Relaxed surfaces of LaAl2Ge2 (P-3m1)

Miller indices refer to the conventional cell with roughly a = 4.3 Å, c = 7.0 Å. A slab's termination, or an adsorbate's site, needn't be the most stable one. Unless it was free, the lattice is the bulk crystal's, which may come from another functional.

A (01-11) slab (6 Al, 6 Ge and 3 La atoms), relaxed in r2SCAN:
15
Lattice="4.2832 0 0 -2.1416 7.9883 0 0 0 24.1967" pbc="T T F"
Al 2.142 4.552 8.357
Ge 0 5.746 8.585
Ge 2.142 2.167 8.827
La 2.142 7.968 8.939
Al 0 3.314 9.803
Al 0 6.276 11.109
Ge 2.142 7.42 11.917
La 2.142 1.722 12.098
Ge 0 4.013 12.279
Al 2.142 5.157 13.087
Al 0 0.131 14.393
La 0 3.465 15.257
Ge 2.142 1.278 15.37
Ge 2.142 5.687 15.612
Al 0 6.881 15.839

A (01-11) slab with H added as an adsorbate (12 Al, 12 Ge, 1 H and 6 La atoms), relaxed in r2SCAN with the first 16 atoms held:
31
Lattice="2.1416 7.9883 0 -8.5664 0 0 0 0 24.1967" pbc="T T F"
Al -6.425 4.552 7.107
Al -2.142 4.552 7.107
Ge -4.283 5.746 7.335
Ge 0 5.746 7.335
Ge -6.425 2.167 7.577
Ge -2.142 2.167 7.577
La -6.425 7.968 7.689
La -2.142 7.968 7.689
Al -4.283 3.314 8.553
Al 0 3.314 8.553
Al -4.283 6.276 9.859
Al 0 6.276 9.859
Ge -6.425 7.42 10.667
Ge -2.142 7.42 10.667
La -6.425 1.722 10.848
La -2.142 1.722 10.848
Ge -0.001 4.005 11.041
Ge -4.284 4.01 11.063
Al -6.433 5.166 11.883
Al -2.137 5.171 11.885
Al -4.233 0.069 13.18
Al -0.052 0.07 13.18
Ge -2.145 1.265 14.009
La -0.002 3.434 14.027
Ge -6.424 1.223 14.064
La -4.285 3.45 14.051
Ge -6.484 5.69 14.391
Ge -2.085 5.688 14.393
Al -4.283 6.815 14.556
Al -0.003 6.992 15.171
H -0.003 7.06 16.763

A (01-11) slab (12 Al, 12 Ge and 6 La atoms), relaxed in r2SCAN with the first 16 atoms held:
30
Lattice="2.1416 7.9883 0 -8.5664 0 0 0 0 24.1967" pbc="T T F"
Al -6.425 4.552 7.107
Al -2.142 4.552 7.107
Ge -4.283 5.746 7.335
Ge 0 5.746 7.335
Ge -6.425 2.167 7.577
Ge -2.142 2.167 7.577
La -6.425 7.968 7.689
La -2.142 7.968 7.689
Al -4.283 3.314 8.553
Al 0 3.314 8.553
Al -4.283 6.276 9.859
Al 0 6.276 9.859
Ge -6.425 7.42 10.667
Ge -2.142 7.42 10.667
La -6.425 1.722 10.848
La -2.142 1.722 10.848
Ge -4.285 4.012 11.033
Ge -0.001 4.012 11.034
Al -6.427 5.166 11.853
Al -2.145 5.166 11.852
Al -4.283 0.146 13.15
Al -0.002 0.147 13.15
La -4.285 3.465 14.009
La -0.003 3.464 14.01
Ge -6.426 1.285 14.131
Ge -2.144 1.287 14.135
Ge -6.428 5.693 14.38
Ge -2.144 5.693 14.38
Al -4.286 6.889 14.59
Al -0.003 6.889 14.587

A (01-11) slab with N added as an adsorbate (12 Al, 12 Ge, 6 La and 1 N atoms), relaxed in r2SCAN with the first 16 atoms held:
31
Lattice="2.1416 7.9883 0 -8.5664 0 0 0 0 24.1967" pbc="T T F"
Al -6.425 4.552 7.107
Al -2.142 4.552 7.107
Ge -4.283 5.746 7.335
Ge 0 5.746 7.335
Ge -6.425 2.167 7.577
Ge -2.142 2.167 7.577
La -6.425 7.968 7.689
La -2.142 7.968 7.689
Al -4.283 3.314 8.553
Al 0 3.314 8.553
Al -4.283 6.276 9.859
Al 0 6.276 9.859
Ge -6.425 7.42 10.667
Ge -2.142 7.42 10.667
La -6.425 1.722 10.848
La -2.142 1.722 10.848
Ge -4.296 4.002 11.029
Ge -0.007 3.994 11.063
Al -6.441 5.136 11.835
Al -2.151 5.151 11.826
Al -4.274 0.111 13.142
Al 0.011 0.073 13.16
La -4.215 3.429 13.99
Ge -2.094 1.201 14.144
Ge -6.409 1.336 14.059
La 0.058 3.617 14.241
Ge -6.251 5.719 14.329
Ge -2.256 5.723 14.312
Al -4.249 7.003 14.802
Al -0.192 6.893 14.967
N 0.798 5.463 15.397

A (01-11) slab with N added as an adsorbate (12 Al, 12 Ge, 6 La and 1 N atoms), relaxed in r2SCAN with the first 16 atoms held:
31
Lattice="2.1416 7.9883 0 -8.5664 0 0 0 0 24.1967" pbc="T T F"
Al -6.425 4.552 7.107
Al -2.142 4.552 7.107
Ge -4.283 5.746 7.335
Ge 0 5.746 7.335
Ge -6.425 2.167 7.577
Ge -2.142 2.167 7.577
La -6.425 7.968 7.689
La -2.142 7.968 7.689
Al -4.283 3.314 8.553
Al 0 3.314 8.553
Al -4.283 6.276 9.859
Al 0 6.276 9.859
Ge -6.425 7.42 10.667
Ge -2.142 7.42 10.667
La -6.425 1.722 10.848
La -2.142 1.722 10.848
Ge -4.278 3.999 11.061
Ge -0.006 3.984 11.056
Al -6.433 5.148 11.807
Al -2.134 5.143 11.851
Al -4.232 0.06 13.138
Al -0.063 0.149 13.109
Ge -6.414 1.116 13.996
Ge -2.161 1.329 14.058
La -4.454 3.44 14.221
La 0.185 3.443 14.225
Ge -6.417 5.856 14.261
Ge -2.117 5.666 14.361
Al -0.013 6.943 14.64
Al -4.237 6.839 14.889
N -6.412 2.686 15.015

A (01-11) slab with N added as an adsorbate (12 Al, 12 Ge, 6 La and 1 N atoms), relaxed in r2SCAN with the first 16 atoms held:
31
Lattice="2.1416 7.9883 0 -8.5664 0 0 0 0 24.1967" pbc="T T F"
Al -6.425 4.552 7.107
Al -2.142 4.552 7.107
Ge -4.283 5.746 7.335
Ge 0 5.746 7.335
Ge -6.425 2.167 7.577
Ge -2.142 2.167 7.577
La -6.425 7.968 7.689
La -2.142 7.968 7.689
Al -4.283 3.314 8.553
Al 0 3.314 8.553
Al -4.283 6.276 9.859
Al 0 6.276 9.859
Ge -6.425 7.42 10.667
Ge -2.142 7.42 10.667
La -6.425 1.722 10.848
La -2.142 1.722 10.848
Ge -4.247 4.032 11.026
Ge 0.046 4.008 11.033
Al -2.071 5.167 11.813
Al -6.368 5.167 11.851
Al -4.35 0.11 13.073
N -3.122 1.478 13.078
Al -8.368 0.088 13.155
La -4.045 3.35 14.038
La 0.21 3.527 14.038
Ge -6.358 1.301 14.145
Ge -1.986 5.775 14.311
Ge -1.727 1.258 14.428
Ge -6.219 5.646 14.408
Al 0.209 6.843 14.733
Al -4.134 6.931 14.795
